Relaxed structures from a DFT study of SiH3I adsorbed on Si-terminated CoSi2(111)

They can include metastable forms and reference structures, such as a clean host or a free molecule. Learned potentials proposed many of the starting structures, and made any amorphous part.

A slab (Co36H3ISi73), relaxed in rev-vdW-DF2 with the first 54 atoms held:
113
Lattice="11.3475 0 0 -5.6737 9.8272 0 0 0 30" pbc="T T F"
Si 0 2.184 6
Si 3.783 2.184 6
Si 7.565 2.184 6
Si -1.891 5.46 6
Si 1.891 5.46 6
Si 5.674 5.46 6
Si -3.782 8.735 6
Si 0 8.735 6
Si 3.783 8.735 6
Co 1.891 1.092 6.772
Co 5.674 1.092 6.772
Co 9.456 1.092 6.772
Co 0 4.368 6.772
Co 3.783 4.368 6.772
Co 7.565 4.368 6.772
Co -1.891 7.643 6.772
Co 1.891 7.643 6.772
Co 5.674 7.643 6.772
Si 0 0 7.544
Si 3.783 0 7.544
Si 7.565 0 7.544
Si -1.891 3.276 7.544
Si 1.891 3.276 7.544
Si 5.674 3.276 7.544
Si -3.783 6.552 7.544
Si 0 6.552 7.544
Si 3.783 6.552 7.544
Si 1.891 1.092 9.088
Si 5.674 1.092 9.088
Si 9.456 1.092 9.088
Si 0 4.368 9.088
Si 3.783 4.368 9.088
Si 7.565 4.368 9.088
Si -1.891 7.643 9.088
Si 1.891 7.643 9.088
Si 5.674 7.643 9.088
Co 0 0 9.861
Co 3.783 0 9.861
Co 7.565 0 9.861
Co -1.891 3.276 9.861
Co 1.891 3.276 9.861
Co 5.674 3.276 9.861
Co -3.783 6.552 9.861
Co 0 6.552 9.861
Co 3.783 6.552 9.861
Si 0 2.184 10.633
Si 3.783 2.184 10.633
Si 7.565 2.184 10.633
Si -1.891 5.46 10.633
Si 1.891 5.46 10.633
Si 5.674 5.46 10.633
Si -3.782 8.735 10.633
Si 0 8.735 10.633
Si 3.783 8.735 10.633
Si -1.854 3.256 12.194
Si 1.923 3.256 12.193
Si 5.71 3.254 12.193
Si -3.746 6.53 12.194
Si 0.036 6.53 12.194
Si 3.818 6.53 12.193
Si -5.636 9.808 12.193
Si -1.855 9.807 12.193
Si 1.929 9.806 12.192
Co 0.031 2.166 12.94
Co 3.811 2.167 12.934
Co 7.6 2.166 12.937
Co -1.858 5.441 12.94
Co 1.923 5.439 12.938
Co 5.707 5.439 12.938
Co -3.748 8.717 12.938
Co 0.034 8.715 12.937
Co 3.818 8.716 12.936
Si 1.917 1.077 13.715
Si 5.701 1.077 13.698
Si 9.482 1.075 13.716
Si 0.027 4.352 13.718
Si 3.808 4.352 13.713
Si 7.593 4.352 13.714
Si -1.863 7.627 13.715
Si 1.92 7.628 13.71
Si 5.703 7.627 13.71
Si 0.024 2.167 15.258
Si 3.804 2.17 15.251
Si 7.594 2.17 15.256
Si -1.861 5.443 15.26
Si 1.917 5.443 15.255
Si 5.704 5.441 15.256
Si -3.752 8.719 15.257
Si 0.029 8.719 15.258
Si 3.817 8.716 15.253
Co 1.915 1.077 16.018
Co 5.695 1.081 15.99
Co 9.478 1.071 16.023
Co 0.027 4.351 16.024
Co 3.808 4.352 16.016
Co 7.594 4.352 16.019
Co -1.862 7.627 16.019
Co 1.922 7.631 16.011
Co 5.706 7.625 16.011
Si -1.871 3.26 16.703
Si 1.913 3.263 16.699
Si 5.695 3.261 16.69
Si -3.76 6.539 16.699
Si 0.026 6.542 16.7
Si 3.804 6.538 16.685
Si -5.654 9.813 16.697
Si -1.868 9.817 16.69
Si 1.903 9.816 16.689
H 4.171 8.662 19.201
H 2.648 6.864 19.926
I 1.241 9.801 19.96
Si 3.148 8.238 20.195
H 3.656 8.362 21.587

A slab (Co36H3ISi73), relaxed in rev-vdW-DF2 with the first 54 atoms held:
113
Lattice="11.3475 0 0 -5.6737 9.8272 0 0 0 30" pbc="T T F"
Si 0 2.184 6
Si 3.783 2.184 6
Si 7.565 2.184 6
Si -1.891 5.46 6
Si 1.891 5.46 6
Si 5.674 5.46 6
Si -3.782 8.735 6
Si 0 8.735 6
Si 3.783 8.735 6
Co 1.891 1.092 6.772
Co 5.674 1.092 6.772
Co 9.456 1.092 6.772
Co 0 4.368 6.772
Co 3.783 4.368 6.772
Co 7.565 4.368 6.772
Co -1.891 7.643 6.772
Co 1.891 7.643 6.772
Co 5.674 7.643 6.772
Si 0 0 7.544
Si 3.783 0 7.544
Si 7.565 0 7.544
Si -1.891 3.276 7.544
Si 1.891 3.276 7.544
Si 5.674 3.276 7.544
Si -3.783 6.552 7.544
Si 0 6.552 7.544
Si 3.783 6.552 7.544
Si 1.891 1.092 9.088
Si 5.674 1.092 9.088
Si 9.456 1.092 9.088
Si 0 4.368 9.088
Si 3.783 4.368 9.088
Si 7.565 4.368 9.088
Si -1.891 7.643 9.088
Si 1.891 7.643 9.088
Si 5.674 7.643 9.088
Co 0 0 9.861
Co 3.783 0 9.861
Co 7.565 0 9.861
Co -1.891 3.276 9.861
Co 1.891 3.276 9.861
Co 5.674 3.276 9.861
Co -3.783 6.552 9.861
Co 0 6.552 9.861
Co 3.783 6.552 9.861
Si 0 2.184 10.633
Si 3.783 2.184 10.633
Si 7.565 2.184 10.633
Si -1.891 5.46 10.633
Si 1.891 5.46 10.633
Si 5.674 5.46 10.633
Si -3.782 8.735 10.633
Si 0 8.735 10.633
Si 3.783 8.735 10.633
Si -1.855 3.256 12.193
Si 1.928 3.256 12.193
Si 5.711 3.253 12.192
Si -3.746 6.531 12.194
Si 0.034 6.534 12.193
Si 3.818 6.53 12.193
Si -5.637 9.806 12.194
Si -1.856 9.805 12.194
Si 1.927 9.804 12.193
Co 0.034 2.166 12.938
Co 3.816 2.162 12.937
Co 7.599 2.162 12.936
Co -1.858 5.443 12.938
Co 1.92 5.444 12.934
Co 5.708 5.44 12.937
Co -3.75 8.716 12.94
Co 0.031 8.718 12.94
Co 3.816 8.714 12.938
Si 1.919 1.075 13.715
Si 5.702 1.078 13.716
Si 9.485 1.075 13.71
Si 0.026 4.353 13.713
Si 3.809 4.352 13.698
Si 7.592 4.35 13.71
Si -1.864 7.628 13.718
Si 1.917 7.629 13.715
Si 5.702 7.627 13.715
Si 0.031 2.167 15.256
Si 3.809 2.166 15.256
Si 7.598 2.163 15.254
Si -1.864 5.445 15.255
Si 1.914 5.448 15.251
Si 5.702 5.443 15.258
Si -3.753 8.717 15.26
Si 0.027 8.723 15.258
Si 3.812 8.717 15.257
Co 1.919 1.075 16.019
Co 5.702 1.084 16.023
Co 9.488 1.073 16.011
Co 7.591 4.347 16.011
Co 0.026 4.354 16.017
Co 3.802 4.354 15.99
Co -1.864 7.628 16.024
Co 1.916 7.631 16.018
Co 5.702 7.626 16.019
Si -1.869 3.263 16.685
Si 1.914 3.265 16.69
Si 5.689 3.271 16.69
Si -3.762 6.534 16.7
Si 0.022 6.539 16.699
Si 3.803 6.537 16.691
Si -5.652 9.814 16.698
Si -1.868 9.818 16.703
Si 1.913 9.817 16.697
H 7.829 1.889 19.196
H 8.621 4.104 19.929
I 5.374 3.854 19.959
Si 7.681 2.983 20.193
H 7.826 2.476 21.584

A slab (Co36H3ISi73), relaxed in rev-vdW-DF2 with the first 54 atoms held:
113
Lattice="11.3475 0 0 -5.6737 9.8272 0 0 0 30" pbc="T T F"
Si 0 2.184 6
Si 3.783 2.184 6
Si 7.565 2.184 6
Si -1.891 5.46 6
Si 1.891 5.46 6
Si 5.674 5.46 6
Si -3.782 8.735 6
Si 0 8.735 6
Si 3.783 8.735 6
Co 1.891 1.092 6.772
Co 5.674 1.092 6.772
Co 9.456 1.092 6.772
Co 0 4.368 6.772
Co 3.783 4.368 6.772
Co 7.565 4.368 6.772
Co -1.891 7.643 6.772
Co 1.891 7.643 6.772
Co 5.674 7.643 6.772
Si 0 0 7.544
Si 3.783 0 7.544
Si 7.565 0 7.544
Si -1.891 3.276 7.544
Si 1.891 3.276 7.544
Si 5.674 3.276 7.544
Si -3.783 6.552 7.544
Si 0 6.552 7.544
Si 3.783 6.552 7.544
Si 1.891 1.092 9.088
Si 5.674 1.092 9.088
Si 9.456 1.092 9.088
Si 0 4.368 9.088
Si 3.783 4.368 9.088
Si 7.565 4.368 9.088
Si -1.891 7.643 9.088
Si 1.891 7.643 9.088
Si 5.674 7.643 9.088
Co 0 0 9.861
Co 3.783 0 9.861
Co 7.565 0 9.861
Co -1.891 3.276 9.861
Co 1.891 3.276 9.861
Co 5.674 3.276 9.861
Co -3.783 6.552 9.861
Co 0 6.552 9.861
Co 3.783 6.552 9.861
Si 0 2.184 10.633
Si 3.783 2.184 10.633
Si 7.565 2.184 10.633
Si -1.891 5.46 10.633
Si 1.891 5.46 10.633
Si 5.674 5.46 10.633
Si -3.782 8.735 10.633
Si 0 8.735 10.633
Si 3.783 8.735 10.633
Si -1.856 3.254 12.193
Si 1.928 3.255 12.194
Si 5.71 3.254 12.194
Si -3.745 6.531 12.192
Si 0.037 6.532 12.193
Si 3.819 6.531 12.193
Si -5.638 9.805 12.193
Si -1.854 9.807 12.194
Si 1.923 9.807 12.193
Co 0.033 2.163 12.938
Co 3.815 2.165 12.94
Co 7.596 2.163 12.938
Co -1.855 5.44 12.936
Co 1.926 5.441 12.938
Co 5.707 5.439 12.937
Co -3.747 8.717 12.937
Co 0.031 8.717 12.94
Co 3.811 8.718 12.934
Si 1.919 1.076 13.714
Si 5.701 1.076 13.718
Si 9.482 1.076 13.713
Si 0.029 4.351 13.71
Si 3.811 4.351 13.715
Si 7.594 4.352 13.709
Si -1.865 7.626 13.717
Si 1.917 7.628 13.715
Si 5.701 7.628 13.698
Si 0.031 2.165 15.256
Si 3.813 2.167 15.26
Si 7.591 2.167 15.255
Si -1.857 5.441 15.253
Si 1.922 5.443 15.257
Si 5.702 5.443 15.259
Si -3.754 8.721 15.256
Si 0.024 8.718 15.258
Si 3.804 8.721 15.251
Co 1.92 1.076 16.019
Co 5.7 1.075 16.024
Co 9.482 1.076 16.016
Co 0.032 4.349 16.011
Co 3.812 4.351 16.019
Co 7.595 4.355 16.01
Co -1.87 7.623 16.023
Co 1.915 7.628 16.018
Co 5.695 7.633 15.99
Si -1.869 3.262 16.684
Si 1.914 3.263 16.699
Si 5.7 3.266 16.7
Si -3.771 6.54 16.69
Si 0.02 6.537 16.697
Si 3.806 6.541 16.691
Si -5.653 9.812 16.69
Si -1.872 9.811 16.703
Si 1.913 9.814 16.699
H -1.519 5.359 19.209
H 8.299 3.557 19.907
I 6.895 6.495 19.961
Si -2.549 4.928 20.193
H -2.049 5.037 21.589

A slab (Co36H3ISi73), relaxed in rev-vdW-DF2 with the first 54 atoms held:
113
Lattice="11.3475 0 0 -5.6737 9.8272 0 0 0 30" pbc="T T F"
Si 0 2.184 6
Si 3.783 2.184 6
Si 7.565 2.184 6
Si -1.891 5.46 6
Si 1.891 5.46 6
Si 5.674 5.46 6
Si -3.782 8.735 6
Si 0 8.735 6
Si 3.783 8.735 6
Co 1.891 1.092 6.772
Co 5.674 1.092 6.772
Co 9.456 1.092 6.772
Co 0 4.368 6.772
Co 3.783 4.368 6.772
Co 7.565 4.368 6.772
Co -1.891 7.643 6.772
Co 1.891 7.643 6.772
Co 5.674 7.643 6.772
Si 0 0 7.544
Si 3.783 0 7.544
Si 7.565 0 7.544
Si -1.891 3.276 7.544
Si 1.891 3.276 7.544
Si 5.674 3.276 7.544
Si -3.783 6.552 7.544
Si 0 6.552 7.544
Si 3.783 6.552 7.544
Si 1.891 1.092 9.088
Si 5.674 1.092 9.088
Si 9.456 1.092 9.088
Si 0 4.368 9.088
Si 3.783 4.368 9.088
Si 7.565 4.368 9.088
Si -1.891 7.643 9.088
Si 1.891 7.643 9.088
Si 5.674 7.643 9.088
Co 0 0 9.861
Co 3.783 0 9.861
Co 7.565 0 9.861
Co -1.891 3.276 9.861
Co 1.891 3.276 9.861
Co 5.674 3.276 9.861
Co -3.783 6.552 9.861
Co 0 6.552 9.861
Co 3.783 6.552 9.861
Si 0 2.184 10.633
Si 3.783 2.184 10.633
Si 7.565 2.184 10.633
Si -1.891 5.46 10.633
Si 1.891 5.46 10.633
Si 5.674 5.46 10.633
Si -3.782 8.735 10.633
Si 0 8.735 10.633
Si 3.783 8.735 10.633
Si -1.856 3.254 12.193
Si 1.928 3.255 12.194
Si 5.71 3.254 12.194
Si -3.745 6.531 12.192
Si 0.037 6.532 12.193
Si 3.819 6.531 12.193
Si -5.638 9.806 12.193
Si -1.854 9.808 12.194
Si 1.923 9.807 12.193
Co 0.033 2.163 12.938
Co 3.815 2.165 12.94
Co 7.596 2.164 12.938
Co -1.855 5.44 12.936
Co 1.926 5.441 12.938
Co 5.707 5.44 12.937
Co -3.747 8.718 12.937
Co 0.031 8.717 12.94
Co 3.811 8.718 12.934
Si 1.919 1.076 13.715
Si 5.701 1.076 13.718
Si 9.482 1.076 13.713
Si 0.029 4.351 13.71
Si 3.811 4.352 13.715
Si 7.594 4.353 13.71
Si -1.865 7.626 13.716
Si 1.917 7.628 13.715
Si 5.701 7.629 13.698
Si 0.031 2.165 15.256
Si 3.813 2.167 15.26
Si 7.591 2.168 15.255
Si -1.857 5.441 15.253
Si 1.922 5.443 15.257
Si 5.702 5.443 15.259
Si -3.754 8.722 15.257
Si 0.024 8.719 15.258
Si 3.804 8.722 15.251
Co 1.92 1.077 16.019
Co 5.7 1.076 16.024
Co 9.482 1.077 16.017
Co 0.032 4.35 16.011
Co 3.812 4.352 16.019
Co 7.596 4.356 16.011
Co -1.87 7.623 16.022
Co 1.915 7.628 16.018
Co 5.695 7.633 15.99
Si -1.869 3.263 16.684
Si 1.914 3.264 16.699
Si 5.7 3.267 16.7
Si -3.77 6.541 16.689
Si 0.02 6.537 16.696
Si 3.806 6.541 16.69
Si -5.653 9.813 16.69
Si -1.871 9.811 16.703
Si 1.913 9.814 16.699
H -1.478 5.382 19.192
H 8.334 3.596 19.918
I 6.948 6.544 19.953
Si -2.504 4.967 20.187
H -1.992 5.086 21.578

A slab (Co36H3ISi73), relaxed in rev-vdW-DF2 with the first 54 atoms held:
113
Lattice="11.3475 0 0 -5.6737 9.8272 0 0 0 30" pbc="T T F"
Si 0 2.184 6
Si 3.783 2.184 6
Si 7.565 2.184 6
Si -1.891 5.46 6
Si 1.891 5.46 6
Si 5.674 5.46 6
Si -3.782 8.735 6
Si 0 8.735 6
Si 3.783 8.735 6
Co 1.891 1.092 6.772
Co 5.674 1.092 6.772
Co 9.456 1.092 6.772
Co 0 4.368 6.772
Co 3.783 4.368 6.772
Co 7.565 4.368 6.772
Co -1.891 7.643 6.772
Co 1.891 7.643 6.772
Co 5.674 7.643 6.772
Si 0 0 7.544
Si 3.783 0 7.544
Si 7.565 0 7.544
Si -1.891 3.276 7.544
Si 1.891 3.276 7.544
Si 5.674 3.276 7.544
Si -3.783 6.552 7.544
Si 0 6.552 7.544
Si 3.783 6.552 7.544
Si 1.891 1.092 9.088
Si 5.674 1.092 9.088
Si 9.456 1.092 9.088
Si 0 4.368 9.088
Si 3.783 4.368 9.088
Si 7.565 4.368 9.088
Si -1.891 7.643 9.088
Si 1.891 7.643 9.088
Si 5.674 7.643 9.088
Co 0 0 9.861
Co 3.783 0 9.861
Co 7.565 0 9.861
Co -1.891 3.276 9.861
Co 1.891 3.276 9.861
Co 5.674 3.276 9.861
Co -3.783 6.552 9.861
Co 0 6.552 9.861
Co 3.783 6.552 9.861
Si 0 2.184 10.633
Si 3.783 2.184 10.633
Si 7.565 2.184 10.633
Si -1.891 5.46 10.633
Si 1.891 5.46 10.633
Si 5.674 5.46 10.633
Si -3.782 8.735 10.633
Si 0 8.735 10.633
Si 3.783 8.735 10.633
Si -1.855 3.254 12.194
Si 1.927 3.254 12.193
Si 5.71 3.255 12.194
Si -3.746 6.531 12.193
Si 0.038 6.531 12.192
Si 3.82 6.532 12.193
Si -5.642 9.807 12.193
Si -1.855 9.806 12.193
Si 1.928 9.807 12.194
Co 0.031 2.164 12.938
Co 3.815 2.163 12.938
Co 7.598 2.165 12.94
Co -1.857 5.44 12.937
Co 1.927 5.44 12.936
Co 5.708 5.441 12.938
Co -3.754 8.718 12.934
Co 0.035 8.718 12.937
Co 3.814 8.717 12.94
Si 1.917 1.076 13.713
Si 5.702 1.076 13.714
Si 9.483 1.076 13.718
Si 0.029 4.353 13.71
Si 3.812 4.351 13.71
Si 7.593 4.352 13.715
Si -1.864 7.628 13.698
Si 1.917 7.626 13.716
Si 5.699 7.628 13.715
Si 0.026 2.168 15.255
Si 3.813 2.165 15.256
Si 7.595 2.167 15.26
Si -1.863 5.443 15.259
Si 1.926 5.441 15.253
Si 5.705 5.443 15.257
Si -3.761 8.722 15.251
Si 0.029 8.722 15.256
Si 3.807 8.718 15.258
Co 1.917 1.076 16.017
Co 5.703 1.077 16.019
Co 9.483 1.076 16.024
Co 3.814 4.35 16.011
Co 0.031 4.355 16.011
Co 7.595 4.352 16.019
Co -1.87 7.633 15.99
Co 1.913 7.623 16.022
Co 5.697 7.628 16.018
Si -1.865 3.267 16.7
Si 1.913 3.263 16.685
Si 5.697 3.263 16.699
Si -3.759 6.541 16.69
Si 0.012 6.541 16.69
Si 3.803 6.537 16.697
Si -5.652 9.814 16.699
Si -1.87 9.813 16.69
Si 1.911 9.811 16.703
H 2.288 5.378 19.205
H 0.756 3.588 19.926
I -0.638 6.531 19.959
Si 1.261 4.959 20.197
H 1.769 5.08 21.59
